Crystal record: Cd3AsCl3 (Pm)

Cd3AsCl3 was derived from Zn3AsCl3 (Pm; itself a constructed crystal) by replacing Zn by Cd.

Method
Our DFT code relaxed the cell in r2SCAN, with our DFT code's soft PAW datasets, plane waves to 500 eV, Gaussian smearing of 0.1 eV. A copy was also relaxed with the hybrid HSE06 (our DFT code) and PBEsol (our DFT code).

Computing times, on virtual CPUs of a shared AMD EPYC server
Method | k-points | One run
r2SCAN (our DFT code) | 6×9×5 | 2.6 min on 1 CPU
PBEsol (our DFT code) | 6×9×5 | 1.9 min on 1 CPU
revTPSS (VASP) | 6×9×5 | not given
DD-RSH-CAM (VASP) | 3×5×3 | not given
HSE06 (our DFT code) | 6×9×5 | 75 s on 8 CPUs
One run is the wall time to compute the 7-atom cell from scratch, at fixed geometry with those k-points, plus any analysis of its bands, orbitals and charges, which differs between methods. One run of DD-RSH-CAM (VASP) leaves out the run for its permittivity.

Structure
The crystal is monoclinic (Pm). Its primitive cell in JSON:
{"lattice_angstrom": [[7.0149, 0.0, -0.4897], [0.0, 4.4834, 0.0], [-0.6388, 0.0, 7.0005]], "species": ["Cl", "Cl", "Cl", "Cd", "Cd", "Cd", "As"], "fractional": [[0.9011, 0.0, 0.3549], [0.8136, 0.5, 0.9059], [0.4591, 0.5, 0.4262], [0.0019, 0.0, 0.0266], [0.5456, 0.0, 0.2444], [0.4196, 0.5, 0.7871], [0.3288, 0.0, 0.918]]}

Stability
At 0 K, PBEsol finds no imaginary vibration at the zone centre.

Properties
Property | r2SCAN | HSE06 | PBEsol
Band gap (eV) | 1.21 | 1.55 | 0.70
Formation energy (eV/atom) | −0.909 | −0.860 | −0.709
Volume per atom (Å³) | 31.25 | 33.01 | 31.50
Bulk modulus (GPa) | 14 | n/a | 16
Harmonic-mean electron mass (m_e) | 0.214 | 0.224 | 0.168
Harmonic-mean hole mass (m_e) | 0.30 | 0.32 | 0.23

In r2SCAN the gap is direct; the valence edge is mainly As p. The hybrid DD-RSH-CAM in the program VASP disagrees on the band gap, giving 2.43 eV.